Relaxed crystal structures

Y3NF6 (Fd-3m), relaxed in r2SCAN:
{"group": "Fd-3m", "origin": 2, "cell": {"a": 10.273}, "sites": [["Y", "8a", 0.125, 0.125, 0.125], ["Y", "16d", 0.5, 0.5, 0.5], ["N", "8b", 0.375, 0.375, 0.375], ["F", "48f", 0.3395, 0.125, 0.125]]}

Rb2WNF5 (I4mm), relaxed in r2SCAN:
{"group": "I4mm", "cell": {"a": 5.881, "c": 9.999}, "sites": [["Rb", "4b", 0, 0.5, 0.25], ["W", "2a", 0, 0, -0.0014], ["N", "2a", 0, 0, 0.1687], ["F", "2a", 0, 0, 0.7797], ["F", "8c", 0.2279, 0.2279, 0.9691]]}

Cs2WNF5 (I4mm), relaxed in r2SCAN:
{"group": "I4mm", "cell": {"a": 6.235, "c": 10.189}, "sites": [["Cs", "4b", 0, 0.5, 0.25], ["W", "2a", 0, 0, 0.0058], ["N", "2a", 0, 0, 0.1728], ["F", "2a", 0, 0, 0.7922], ["F", "8c", 0.2159, 0.2159, 0.9788]]}

CsWNF4 (P4cc), relaxed in r2SCAN:
{"group": "P4cc", "cell": {"a": 5.734, "c": 8.241}, "sites": [["Cs", "2b", 0.5, 0.5, 0.211], ["W", "2a", 0, 0, -0.0035], ["N", "2a", 0, 0, 0.2031], ["F", "8d", 0.2775, 0.1774, 0.9595]]}

Rb2WNF5 (Cm), relaxed in r2SCAN:
{"group": "Cm", "cell": {"a": 10.79, "b": 5.905, "c": 4.828, "beta": 90.28}, "sites": [["Rb", "2a", 0, 0, 0], ["Rb", "2a", 0.3508, 0, 0.3838], ["W", "2a", 0.6692, 0, 0.702], ["N", "2a", 0.5351, 0, 0.8842], ["F", "2a", 0.8463, 0, 0.4798], ["F", "4b", 0.1242, 0.2692, 0.4383], ["F", "4b", 0.2561, 0.2665, 0.9032]]}
